Relaxed structures: Fm-3m Pt(111) on C2/c Al2Ge2O7(11-1)

14 cells of Pt(111) on 2 of Al2Ge2O7(11-1), with [2-1-1] along [101]; the film is strained by +4.7% and +1.4% in the plane and −3.6% along its normal. The learned potential PET-MAD placed the film on the substrate, for up to three pairs of terminations. DFT then relaxed up to 6 Å on each side of the interface, with the rest of the substrate held and the rest of the film rigid, and the same atoms of each slab alone.

The interface (Al32Ge32O112Pt84), relaxed in r2SCAN+rVV10:
260
Lattice="-2.5195 9.4979 0 -10.4957 0 0 0 0 46.08" pbc="T T F"
O -9.306 3.184 7.018
O -4.058 3.184 7.018
O -10.885 8.17 7.016
O -5.637 8.17 7.016
O -6.202 0.907 7.129
O -0.955 0.907 7.129
O -7.34 5.636 7.21
O -2.092 5.636 7.21
Al -7.582 0.036 7.844
Al -2.334 0.036 7.844
Ge -10.264 1.966 7.837
Ge -5.016 1.966 7.837
Al -8.706 4.681 7.753
Al -3.458 4.681 7.753
Ge -11.419 6.751 7.873
Ge -6.171 6.751 7.873
O -10.004 5.766 8.476
O -4.757 5.766 8.476
O -8.981 1.031 8.824
O -3.733 1.031 8.824
O -11.262 2.93 8.862
O -6.014 2.93 8.862
O -9.498 8.814 9.267
O -4.25 8.814 9.267
O -12.046 7.374 9.396
O -6.799 7.374 9.396
O -8.43 4.198 9.498
O -3.182 4.198 9.498
Ge -8.213 8.072 10.062
Ge -2.966 8.072 10.062
Ge -6.938 3.519 10.174
Ge -1.69 3.519 10.174
Al -9.662 5.262 10.354
Al -4.414 5.262 10.354
Al -8.902 0.973 10.782
Al -3.655 0.973 10.782
O -11.244 4.755 10.861
O -5.996 4.755 10.861
O -8.968 6.794 11.006
O -3.72 6.794 11.006
O -7.407 2.079 11.09
O -2.159 2.079 11.09
O -12.909 9.399 11.095
O -7.661 9.399 11.095
O -10.01 2.108 11.815
O -4.763 2.108 11.815
O -10.352 9.383 11.835
O -5.104 9.383 11.835
O -8.827 4.67 12.037
O -3.579 4.67 12.037
Al -6.289 0.96 12.071
Al -1.041 0.96 12.071
O -11.873 6.946 12.375
O -6.626 6.946 12.375
Al -8.202 6.269 12.644
Al -2.954 6.269 12.644
Ge -9.579 3.382 12.995
Ge -4.331 3.382 12.995
Ge -10.826 8.135 13.007
Ge -5.578 8.135 13.007
O -11.113 3.981 13.573
O -5.865 3.981 13.573
O -9.353 7.334 13.571
O -4.105 7.334 13.571
O -6.22 0.72 13.789
O -0.972 0.72 13.789
O -8.546 2.745 14.195
O -3.299 2.745 14.195
O -7.933 5.629 14.413
O -2.685 5.629 14.413
O -11.421 8.982 14.411
O -6.173 8.982 14.411
Ge -10.435 0.083 14.989
Ge -5.187 0.083 14.989
Ge -11.708 4.828 14.977
Ge -6.46 4.828 14.977
Al -9.084 6.694 15.341
Al -3.836 6.694 15.341
O -10.66 6.018 15.61
O -5.412 6.018 15.61
Al -8.477 2.505 15.914
Al -3.229 2.505 15.914
O -8.459 8.293 15.947
O -3.211 8.293 15.947
O -10.004 1.388 16.101
O -4.756 1.388 16.101
O -6.942 3.612 16.174
O -1.694 3.612 16.174
O -7.387 1.361 16.817
O -2.139 1.361 16.817
O -9.572 3.585 16.89
O -4.325 3.585 16.89
O -8.389 6.178 17.044
O -3.141 6.178 17.044
Al -11.099 2.468 17.078
Al -5.851 2.468 17.078
O -11.436 8.454 17.382
O -6.188 8.454 17.382
Al -7.764 7.778 17.651
Al -2.516 7.778 17.651
Ge -7.868 0.145 18.014
Ge -2.62 0.145 18.014
Ge -9.141 4.891 18.003
Ge -3.893 4.891 18.003
O -10.675 5.489 18.58
O -5.427 5.489 18.58
O -8.915 8.843 18.579
O -3.668 8.843 18.579
O -11.03 2.228 18.796
O -5.782 2.228 18.796
O -8.109 4.253 19.203
O -2.861 4.253 19.203
O -8.464 0.993 19.419
O -3.216 0.993 19.419
O -7.495 7.137 19.42
O -2.247 7.137 19.42
Ge -9.998 1.591 19.996
Ge -4.75 1.591 19.996
Ge -11.27 6.336 19.985
Ge -6.022 6.336 19.985
Al -8.646 8.202 20.348
Al -3.398 8.202 20.348
O -10.222 7.526 20.617
O -4.975 7.526 20.617
O -0.257 0.306 20.936
Al -8.037 4.02 20.927
Al -2.798 4.033 20.922
O -5.529 0.318 20.965
O -9.562 2.894 21.107
O -4.328 2.9 21.118
O -11.746 5.119 21.184
O -6.497 5.117 21.182
O -1.713 2.866 21.809
O -6.964 2.895 21.9
O -9.132 5.09 21.92
O -3.902 5.11 21.901
O -2.742 7.697 22.041
Al -10.659 3.961 22.09
Al -5.416 3.97 22.118
O -7.978 7.694 22.091
O -8.476 0.45 22.295
O -3.289 0.454 22.351
Al -12.546 9.263 22.631
Al -7.377 9.295 22.713
Ge -3.686 6.51 22.943
Ge -7.467 1.615 23.017
Ge -2.216 1.622 22.955
Ge -8.789 6.423 23.024
O -5.257 7.131 23.375
O -0.755 0.787 23.503
O -10.348 7.079 23.451
O -6.026 0.832 23.65
O -10.584 3.697 23.806
O -5.263 3.831 23.855
O -2.821 6.164 24.35
O -2.757 2.398 24.409
O -7.896 5.868 24.363
O -8.097 2.314 24.471
O -12.235 8.719 24.475
O -7.082 8.743 24.535
Ge -5.672 7.78 24.948
Ge -9.61 2.995 25.026
Ge -4.209 3.15 25.028
Ge -10.871 7.7 24.992
Al -0.511 0.212 25.23
Al -5.728 0.273 25.487
O -4.498 8.877 25.604
O -9.746 8.805 25.732
O -10.445 1.715 25.928
O -11.294 6.264 25.94
O -5.039 1.896 25.958
Al -2.571 5.88 26.029
O -9.013 4.205 26.139
O -3.491 4.346 26.113
Al -7.659 5.483 26.055
O -6.061 6.49 26.061
Pt -10.129 0.761 27.998
Pt -2.984 7.48 27.975
Pt -2.455 0.254 28.135
Pt -4.664 2.152 28.12
Pt -11.249 5.758 28.086
Pt -5.778 7.018 28.129
Pt -10.464 8.471 28.101
Pt -7.741 9.035 28.081
Pt -7.407 1.637 28.213
Pt -1.634 2.959 28.219
Pt -9.334 3.708 28.163
Pt -6.655 4.295 28.171
Pt -3.949 4.817 28.15
Pt -8.524 6.45 28.189
Pt -12.244 8.871 30.194
Pt -4.013 0.678 30.343
Pt -1.222 1.37 30.325
Pt -8.996 2.13 30.325
Pt -3.28 3.344 30.327
Pt -10.95 4.207 30.294
Pt -2.499 6.098 30.287
Pt -4.506 8.108 30.286
Pt -6.847 0.057 30.387
Pt -6.093 2.716 30.387
Pt -8.119 4.829 30.427
Pt -5.271 5.403 30.35
Pt -10.178 6.913 30.366
Pt -7.273 7.498 30.409
Pt -8.508 0.514 32.483
Pt -5.607 1.132 32.517
Pt -2.804 1.832 32.522
Pt -10.533 2.564 32.472
Pt -7.685 3.178 32.521
Pt -4.835 3.846 32.505
Pt -2.051 4.562 32.486
Pt -9.758 5.275 32.493
Pt -6.845 5.886 32.539
Pt -4.064 6.584 32.495
Pt -11.807 7.327 32.474
Pt -8.922 7.949 32.515
Pt -6.073 8.628 32.526
Pt -3.296 9.3 32.457
Pt -2.386 0.245 34.658
Pt -10.063 0.924 34.658
Pt -7.245 1.602 34.658
Pt -4.426 2.28 34.658
Pt -1.607 2.959 34.658
Pt -9.284 3.637 34.658
Pt -6.465 4.316 34.658
Pt -3.646 4.994 34.658
Pt -11.323 5.673 34.658
Pt -8.504 6.351 34.658
Pt -5.686 7.029 34.658
Pt -2.867 7.708 34.658
Pt -10.543 8.386 34.658
Pt -7.725 9.065 34.658
Pt -6.807 0.01 36.821
Pt -3.988 0.689 36.821
Pt -1.169 1.367 36.821
Pt -8.846 2.046 36.821
Pt -6.027 2.724 36.821
Pt -3.208 3.403 36.821
Pt -10.885 4.081 36.821
Pt -8.066 4.76 36.821
Pt -5.248 5.438 36.821
Pt -2.429 6.116 36.821
Pt -10.106 6.795 36.821
Pt -7.287 7.473 36.821
Pt -4.468 8.152 36.821
Pt -12.145 8.83 36.821
Pt -8.406 0.454 39.023
Pt -5.587 1.133 39.023
Pt -2.768 1.811 39.023
Pt -10.445 2.49 39.023
Pt -7.627 3.168 39.023
Pt -4.808 3.846 39.023
Pt -1.989 4.525 39.023
Pt -9.666 5.203 39.023
Pt -6.847 5.882 39.023
Pt -4.028 6.56 39.023
Pt -11.705 7.239 39.023
Pt -8.886 7.917 39.023
Pt -6.067 8.595 39.023
Pt -3.249 9.274 39.023

The strained slab of Fm-3m Pt(111) alone (Pt84), relaxed in r2SCAN+rVV10:
84
Lattice="-2.5195 9.4979 0 -10.4957 0 0 0 0 24" pbc="T T F"
Pt -2.472 0.256 6.585
Pt -10.152 0.938 6.585
Pt -7.331 1.614 6.586
Pt -4.505 2.292 6.585
Pt -1.693 2.972 6.584
Pt -9.371 3.649 6.586
Pt -6.55 4.329 6.586
Pt -3.732 5.006 6.585
Pt -11.411 5.686 6.585
Pt -8.593 6.364 6.587
Pt -5.769 7.041 6.586
Pt -2.954 7.723 6.585
Pt -10.631 8.399 6.585
Pt -7.811 9.079 6.586
Pt -6.883 0.018 8.785
Pt -4.063 0.696 8.786
Pt -1.245 1.377 8.786
Pt -8.921 2.054 8.785
Pt -6.102 2.731 8.784
Pt -3.284 3.411 8.787
Pt -10.962 4.09 8.785
Pt -8.143 4.768 8.785
Pt -5.324 5.446 8.786
Pt -2.506 6.126 8.785
Pt -10.184 6.804 8.786
Pt -7.363 7.481 8.784
Pt -4.545 8.161 8.787
Pt -12.222 8.84 8.785
Pt -8.484 0.457 10.936
Pt -5.666 1.135 10.936
Pt -2.846 1.813 10.936
Pt -10.523 2.493 10.936
Pt -7.704 3.17 10.935
Pt -4.887 3.848 10.936
Pt -2.067 4.528 10.936
Pt -9.744 5.206 10.936
Pt -6.926 5.884 10.936
Pt -4.107 6.562 10.936
Pt -11.784 7.241 10.936
Pt -8.965 7.919 10.936
Pt -6.147 8.597 10.936
Pt -3.327 9.276 10.936
Pt -2.412 0.22 13.084
Pt -10.089 0.898 13.084
Pt -7.27 1.577 13.084
Pt -4.451 2.255 13.084
Pt -1.632 2.934 13.084
Pt -9.309 3.612 13.084
Pt -6.49 4.29 13.084
Pt -3.672 4.969 13.084
Pt -11.349 5.647 13.084
Pt -8.53 6.326 13.084
Pt -5.711 7.004 13.084
Pt -2.892 7.683 13.084
Pt -10.569 8.361 13.084
Pt -7.75 9.04 13.084
Pt -4.013 0.664 15.248
Pt -1.195 1.342 15.248
Pt -8.871 2.021 15.248
Pt -6.053 2.699 15.248
Pt -3.234 3.377 15.248
Pt -10.911 4.056 15.248
Pt -8.092 4.734 15.248
Pt -5.273 5.413 15.248
Pt -2.454 6.091 15.248
Pt -10.131 6.769 15.248
Pt -7.312 7.448 15.248
Pt -4.494 8.126 15.248
Pt -12.171 8.805 15.248
Pt -9.352 9.483 15.248
Pt -8.431 0.429 17.45
Pt -5.613 1.107 17.45
Pt -2.794 1.786 17.45
Pt -10.471 2.464 17.45
Pt -7.652 3.143 17.45
Pt -4.833 3.821 17.45
Pt -2.014 4.5 17.45
Pt -9.691 5.178 17.45
Pt -6.873 5.856 17.45
Pt -4.054 6.535 17.45
Pt -11.731 7.213 17.45
Pt -8.912 7.892 17.45
Pt -6.093 8.57 17.45
Pt -3.274 9.249 17.45
